Relaxed surfaces of InTeS (P21/c)

Miller indices refer to the conventional cell with roughly a = 7.3 Å, b = 5.7 Å, c = 8.4 Å, beta = 91.0°. A slab's termination, or an adsorbate's site, needn't be the most stable one. Unless it was free, the lattice is the bulk crystal's, which may come from another functional.

A (21-1) slab (16 In, 16 S and 16 Te atoms), relaxed in r2SCAN+rVV10 with the first 18 atoms held:
48
Lattice="10.0128 0 0 -3.5491 11.6945 0 0 0 27.6014" pbc="T T F"
In 6.293 6.459 11.736
Te 6.232 10.589 11.943
S 8.174 4.876 12.328
S 1.44 6.274 12.444
Te 3.382 0.561 12.829
In 3.321 4.69 13.035
In 3.251 8.737 13.471
Te 6.8 1.243 13.731
S 4.768 6.733 13.742
Te -0.445 1.928 13.87
S -1.962 8.134 13.86
In -0.445 6.129 14.131
In -0.515 10.176 14.566
Te 2.973 2.611 14.772
S 1.366 8.592 15.158
S 4.645 9.99 15.273
Te 6.587 4.277 15.658
In 6.526 8.407 15.865
Te 1.982 4.422 6.959
S 1.537 0.535 8.4
Te 0.818 6.401 8.507
In 2.925 2.824 8.937
S 4.947 1.37 9.315
S 8.316 2.718 9.588
In -0.27 11.305 9.831
Te 6.741 8.558 10.014
In 0.012 1.108 10.312
In -0.062 4.8 10.561
Te 0.316 8.901 10.825
S 4.829 4.46 10.98
Te 2.995 9.79 10.989
S 1.608 2.982 11.09
In 6.42 2.469 11.21
In -0.064 0.702 16.391
S 4.747 0.19 16.512
Te -0.188 5.076 16.613
S -2.023 10.406 16.621
Te 2.491 5.965 16.776
In 2.868 10.066 17.04
In 6.343 2.064 17.29
Te 6.078 6.308 17.588
In 3.076 3.561 17.77
S 8.052 0.453 18.013
S 1.409 1.802 18.287
In 3.431 0.347 18.664
Te 1.988 8.465 19.095
S 4.818 2.636 19.202
Te 0.824 10.444 20.643

A (213) slab (24 In, 24 S and 24 Te atoms), relaxed in r2SCAN+rVV10 with the first 27 atoms held:
72
Lattice="12.3097 0 0 -1.0925 13.3172 0 0 0 26.2428" pbc="T T F"
Te 10.545 7.359 10.989
S 4.051 7.531 11.212
S 7.166 5.786 11.26
Te 0.672 5.958 11.483
In 10.196 0.738 11.692
In 6.125 8.743 12.018
Te 6.414 0.994 12.227
S 9.45 3.173 12.222
S 0.253 1.432 12.271
Te 3.289 3.612 12.266
In 2.485 9.18 12.474
In 11.817 3.867 12.801
Te 7.938 11.965 13.01
S 1.444 12.136 13.233
S 4.559 10.392 13.281
Te 10.375 10.563 13.504
In 7.589 5.344 13.713
In 4.611 0.031 14.039
Te 3.807 5.599 14.248
S 6.843 7.778 14.243
S 9.956 6.038 14.292
Te 0.682 8.217 14.287
In 0.971 0.468 14.496
In 9.21 8.472 14.822
Te 6.424 3.253 15.031
S 3.045 1.68 15.302
S -0.07 3.424 15.254
S 7.56 12.438 6.937
S 10.812 9.87 7.231
Te 4.958 9.843 7.483
S 1.149 7.474 8.034
Te 7.097 8.178 8.022
In 9.532 11.723 8.114
S 4.029 5.433 8.361
Te 0.776 2.545 8.486
Te 10.07 5.956 8.624
In 7.675 0.549 8.702
In 1.561 5.131 8.796
In 3.493 7.946 8.773
S 6.722 2.989 8.856
Te 3.169 1.278 9.219
S 9.914 1.437 9.329
In -0.331 9.355 9.294
In 8.789 3.848 9.903
Te 8.036 9.556 10.194
Te 4.823 12.378 10.236
S 1.785 10.278 10.257
S 10.822 11.838 10.275
In 5.18 4.483 10.372
In 0.842 12.679 10.801
Te 8.971 1.793 15.666
In 5.109 9.903 15.738
In 2.051 4.524 16.196
S 4.006 12.266 16.217
Te 1.385 9.902 16.322
Te 10.388 12.799 16.351
In 10.787 5.429 16.595
S 7.211 10.873 16.758
In 6.201 13.161 16.952
S 9.852 7.946 17.162
Te 3.732 8.082 17.278
S 0.604 6.005 17.635
In 3.701 1.166 17.727
In 5.871 3.978 17.777
Te 9.321 3.383 17.915
S 3.368 3.648 18.184
Te -0.013 1.056 18.468
S 6.121 1.464 18.532
Te 6.102 6.636 18.463
In -0.109 8.521 18.658
In 8.052 9.077 18.908
Te 1.041 12.829 19.23

A (310) slab (20 In, 20 S and 20 Te atoms), relaxed in r2SCAN+rVV10 with the first 32 atoms held:
60
Lattice="8.2564 0 0 0.0657 18.4114 0 0 0 29.0761" pbc="T T F"
Te 5.124 10.226 11.529
In 1.05 4.031 11.809
Te 0.996 10.917 11.817
In 5.178 4.622 12.055
In 3.079 0.607 12.662
In 7.207 1.197 12.908
Te 7.326 12.723 12.9
Te 3.198 13.414 13.188
S 3.11 3.777 13.252
S 7.239 3.775 13.251
S 1.018 6.682 13.645
S 5.146 6.68 13.644
Te 5.124 15.455 13.709
In 1.05 9.26 13.988
Te 0.996 16.145 13.996
In 5.178 9.85 14.235
In 3.079 5.836 14.842
In 7.207 6.426 15.088
Te 7.326 17.952 15.08
Te 3.132 0.231 15.368
S 3.11 9.006 15.432
S 7.239 9.004 15.431
S 1.018 11.911 15.825
S 5.146 11.908 15.824
Te 5.058 2.272 15.888
Te 0.93 2.963 16.176
In 1.05 14.488 16.168
In 5.178 15.079 16.414
In 3.079 11.064 17.021
Te 7.261 4.769 17.259
In 7.207 11.655 17.267
Te 3.132 5.46 17.547
Te 4.488 17.946 7.226
Te 1.931 0.543 7.699
S 1.172 14.422 9.213
S 5.288 14.577 9.288
Te 4.347 4.664 9.427
In 1.204 17.01 9.446
Te 1.883 5.766 9.835
In 5.227 17.474 9.837
In 3.253 14.274 10.624
In 7.324 14.4 10.711
S 7.442 16.941 10.95
S 3.111 16.877 11.134
S 5.163 1.259 11.415
S 1.01 1.448 11.455
S 7.247 14.238 17.622
S 3.093 14.427 17.661
S 5.211 17.22 17.942
S 0.88 17.156 18.126
In 0.933 1.286 18.365
In 5.003 1.412 18.453
Te 6.373 9.92 19.241
In 3.095 16.623 19.239
Te 3.909 11.022 19.649
In 7.118 17.087 19.63
S 2.968 1.109 19.788
S 7.084 1.264 19.864
Te 6.325 15.143 21.377
Te 3.835 16.151 21.851

A (213) slab (24 In, 24 S and 24 Te atoms), relaxed in r2SCAN+rVV10 with the first 26 atoms held:
72
Lattice="12.3097 0 0 -1.0925 13.3172 0 0 0 26.419" pbc="T T F"
S 7.166 5.786 11.212
S 4.051 7.531 11.165
Te 0.672 5.958 11.436
In 10.196 0.738 11.645
In 6.125 8.743 11.971
Te 6.414 0.994 12.179
S 0.253 1.432 12.224
S 9.45 3.173 12.174
Te 3.289 3.612 12.219
In 2.485 9.18 12.427
In 11.817 3.867 12.753
Te 7.938 11.965 12.962
S 4.559 10.392 13.233
S 1.444 12.136 13.186
Te 10.375 10.563 13.457
In 7.589 5.344 13.666
In 4.611 0.031 13.992
Te 3.807 5.599 14.2
S 9.956 6.038 14.245
S 6.843 7.778 14.195
Te 0.682 8.217 14.24
In 0.971 0.468 14.448
In 9.21 8.472 14.774
Te 6.424 3.253 14.983
S -0.07 3.424 15.207
S 3.045 1.68 15.254
Te 5.008 9.64 7.186
S 10.681 10.323 7.274
In 7.027 0.472 7.811
S 1.096 7.564 7.866
Te 7.16 8.127 7.958
S 3.921 5.489 8.293
Te 0.567 2.662 8.445
Te 10.133 5.898 8.498
In 1.452 5.226 8.697
In 3.43 8.037 8.736
In 9.859 12.09 8.652
Te 3.037 1.466 9.034
S 6.704 3.003 8.999
S 9.627 0.712 9.152
In -0.278 9.477 9.18
In 8.614 4.118 9.98
Te 7.983 9.654 10.104
S 1.976 10.13 10.093
In 5.1 4.505 10.267
Te 4.547 12.5 10.265
S 11.32 11.724 10.564
In 1.405 12.635 10.696
Te 10.569 7.472 10.757
Te 8.837 1.738 15.662
In 4.599 9.893 15.723
S 6.993 10.804 15.855
In 1.997 4.705 16.152
Te 1.457 10.028 16.154
S 4.027 12.397 16.326
Te 10.33 12.873 16.315
In 10.792 5.093 16.439
In 6.282 13.051 17.239
S 9.779 8.498 17.267
S 0.393 6.208 17.419
Te 4.059 7.744 17.385
In 3.666 1.173 17.683
In 5.644 3.984 17.722
In 8.455 10.438 17.767
Te 9.273 3.313 17.921
Te 6.529 6.548 17.974
S 3.175 3.721 18.126
Te -0.064 1.083 18.461
S 6 1.647 18.553
In 0.07 8.739 18.608
S 7.632 12.205 19.145
Te 0.996 12.888 19.233

A (212) slab (32 In, 32 S and 32 Te atoms), relaxed in r2SCAN+rVV10 with the first 23 atoms held:
96
Lattice="10.9289 0 0 4.6418 12.5298 0 0 0 34.942" pbc="T T F"
In 6.304 12.326 15.311
In 9.447 6.64 15.585
S 11.949 6.245 15.676
S 8.805 12.507 15.675
S 2.124 2.859 16.212
S 9.909 9.121 16.211
In 12.41 8.726 16.302
In 4.625 3.04 16.575
Te 6.296 8.408 16.848
Te 7.776 5.138 17.139
Te 9.44 2.82 17.167
Te 4.632 12.08 17.458
In 12.591 4.919 17.731
In 9.447 11.762 18.004
S 4.163 5.099 18.094
S 11.949 11.367 18.095
S 5.267 1.714 18.631
S 13.053 7.981 18.632
In 7.769 1.318 18.722
In 4.625 8.161 18.995
Te 1.655 1 19.267
Te 9.44 7.942 19.587
Te 7.776 10.26 19.558
Te 10.961 1.762 7.676
Te 8.296 6.436 7.682
S 5.137 3.732 8.65
S 6.748 0.198 8.759
S 3.663 6.922 8.799
In 6.081 6.106 9.243
In 9.057 0.611 9.269
In 3.052 4.612 9.671
Te 10.27 6.696 9.655
Te 7.886 12.308 9.843
Te 9.12 9.733 9.941
Te 1.054 2.793 10.018
In 6.065 2.026 10.255
In 3.414 8.683 10.654
S 5.883 8.681 10.883
S 14.429 11.264 10.878
S 8.524 2.491 11.01
In 5.965 11.259 11.463
S 6.547 5.29 11.584
In 9.062 5.207 11.662
Te 10.905 10.613 11.89
Te 12.216 7.851 12.219
Te 3.015 5.285 12.454
Te 4.579 1.616 12.563
In 6.397 7.431 12.991
S 0.759 1.061 13.273
In 9.179 1.739 13.343
S 8.862 7.464 13.301
In 1.459 3.476 13.841
S 9.923 4.124 13.803
S 6.722 10.354 13.751
In 9.235 10.372 14.12
Te 6.131 3.267 14.312
Te 12.295 12.458 14.682
Te 14.096 10.284 14.79
Te 4.619 7.052 15.048
Te 10.981 4.78 19.928
In 12.615 10.077 20.141
In 4.955 4.366 20.371
S 7.404 4.035 20.541
S 4.182 10.198 20.515
S 8.396 0.582 21.034
S 5.243 6.826 21.032
In 10.881 0.547 21.396
In 7.795 6.626 21.407
Te 12.574 6.323 21.723
Te 3.164 2.933 21.937
Te 4.736 0.469 22.14
Te 10.784 9.885 22.192
In 8.2 2.874 22.63
S 10.703 2.718 22.778
In 4.941 9.296 22.775
S 7.378 8.842 22.89
S 8.57 5.486 23.519
S 5.174 11.781 23.495
In 10.949 6.106 23.935
Te 12.628 10.861 24.137
In 7.575 12.133 24.06
Te 5.227 5.475 24.396
Te 13.934 8.263 24.405
Te 6.878 1.463 24.659
In 3.112 3.786 24.712
In 11.026 2.259 25.224
In 7.882 8.079 25.21
S 2.521 1.545 25.667
S 11.923 4.635 25.706
S 10.301 7.767 25.762
S 8.164 10.601 25.919
In 10.709 10.218 26.154
Te 8.893 1.346 26.636
Te 6.186 6.548 26.743
S 11.131 11.346 28.172
In 8.71 12.213 28.496

A (310) slab (20 In, 20 S and 20 Te atoms), relaxed in r2SCAN+rVV10 with the first 24 atoms held:
60
Lattice="8.2564 0 0 0.0657 18.4114 0 0 0 24.8456" pbc="T T F"
In 3.079 0.607 10.547
In 7.207 1.197 10.793
Te 7.326 12.723 10.785
S 3.11 3.777 11.137
S 7.239 3.775 11.136
Te 3.198 13.414 11.073
S 1.018 6.682 11.53
S 5.146 6.68 11.529
Te 5.124 15.455 11.593
In 1.05 9.26 11.873
Te 0.996 16.145 11.881
In 5.178 9.85 12.119
In 3.079 5.836 12.726
In 7.207 6.426 12.972
Te 7.326 17.952 12.964
Te 3.132 0.231 13.252
S 3.11 9.006 13.317
S 7.239 9.004 13.316
S 1.018 11.911 13.71
S 5.146 11.908 13.709
Te 5.058 2.272 13.773
Te 0.93 2.963 14.061
In 1.05 14.488 14.053
In 5.178 15.079 14.299
In 1.016 17.058 6.602
S 1.135 14.126 7.025
S 5.241 14.76 7.32
Te 0.987 5.64 7.473
Te 5.086 5.901 7.543
Te 7.271 7.431 8.315
In 5.329 17.098 8.444
In 3.04 14.406 8.526
In 7.462 14.331 8.605
Te 3.096 8.55 8.729
S 2.912 17.007 8.848
S 7.678 16.856 8.932
S 5.173 1.195 9.265
S 1.032 1.51 9.349
Te 5.205 10.185 9.375
Te 1.041 10.555 9.489
In 1.049 4.086 9.72
In 5.177 4.677 9.988
In 3.08 11.009 14.858
In 7.207 11.599 15.126
Te 7.216 5.131 15.357
Te 3.052 5.501 15.471
S 7.224 14.176 15.497
S 3.084 14.491 15.581
S 0.644 17.241 15.914
S 5.41 17.09 15.998
Te 5.16 7.136 16.117
In 0.794 1.354 16.241
In 5.216 1.28 16.319
In 2.993 17 16.402
Te 0.985 8.255 16.531
Te 3.17 9.785 17.302
Te 7.27 10.045 17.373
S 3.016 0.926 17.526
S 7.122 1.559 17.82
In 7.306 17.039 18.244

A (310) slab (20 In, 20 S and 20 Te atoms), relaxed in r2SCAN+rVV10 with the first 24 atoms held:
60
Lattice="8.2564 0 0 0.0657 18.4114 0 0 0 24.8456" pbc="T T F"
In 3.079 0.607 10.547
In 7.207 1.197 10.793
Te 7.326 12.723 10.785
S 3.11 3.777 11.137
S 7.239 3.775 11.136
Te 3.198 13.414 11.073
S 1.018 6.682 11.53
S 5.146 6.68 11.529
Te 5.124 15.455 11.593
In 1.05 9.26 11.873
Te 0.996 16.145 11.881
In 5.178 9.85 12.119
In 3.079 5.836 12.726
In 7.207 6.426 12.972
Te 7.326 17.952 12.964
Te 3.132 0.231 13.252
S 3.11 9.006 13.317
S 7.239 9.004 13.316
S 1.018 11.911 13.71
S 5.146 11.908 13.709
Te 5.058 2.272 13.773
Te 0.93 2.963 14.061
In 1.05 14.488 14.053
In 5.178 15.079 14.299
In 1.019 17.052 6.598
S 1.134 14.119 7.024
S 5.242 14.753 7.322
Te 1.051 5.621 7.469
Te 5.116 5.785 7.494
Te 7.278 7.332 8.253
In 3.039 14.402 8.524
In 5.33 17.09 8.451
In 7.463 14.33 8.602
Te 3.102 8.619 8.743
S 2.911 17.002 8.846
S 7.681 16.852 8.929
S 5.174 1.187 9.265
S 1.031 1.501 9.347
Te 5.205 10.25 9.392
Te 1.017 10.588 9.505
In 1.051 4.072 9.722
In 5.173 4.676 9.984
In 3.083 11.01 14.862
In 7.206 11.614 15.124
Te 7.239 5.098 15.341
Te 3.052 5.436 15.453
S 7.226 14.185 15.499
S 3.083 14.499 15.58
S 0.642 17.246 15.917
S 5.411 17.095 16
Te 5.154 7.066 16.103
In 0.794 1.355 16.243
In 5.217 1.284 16.322
In 2.993 17.007 16.394
Te 0.978 8.354 16.593
Te 3.141 9.901 17.351
Te 7.205 10.065 17.377
S 3.015 0.933 17.524
S 7.122 1.567 17.822
In 7.303 17.045 18.247
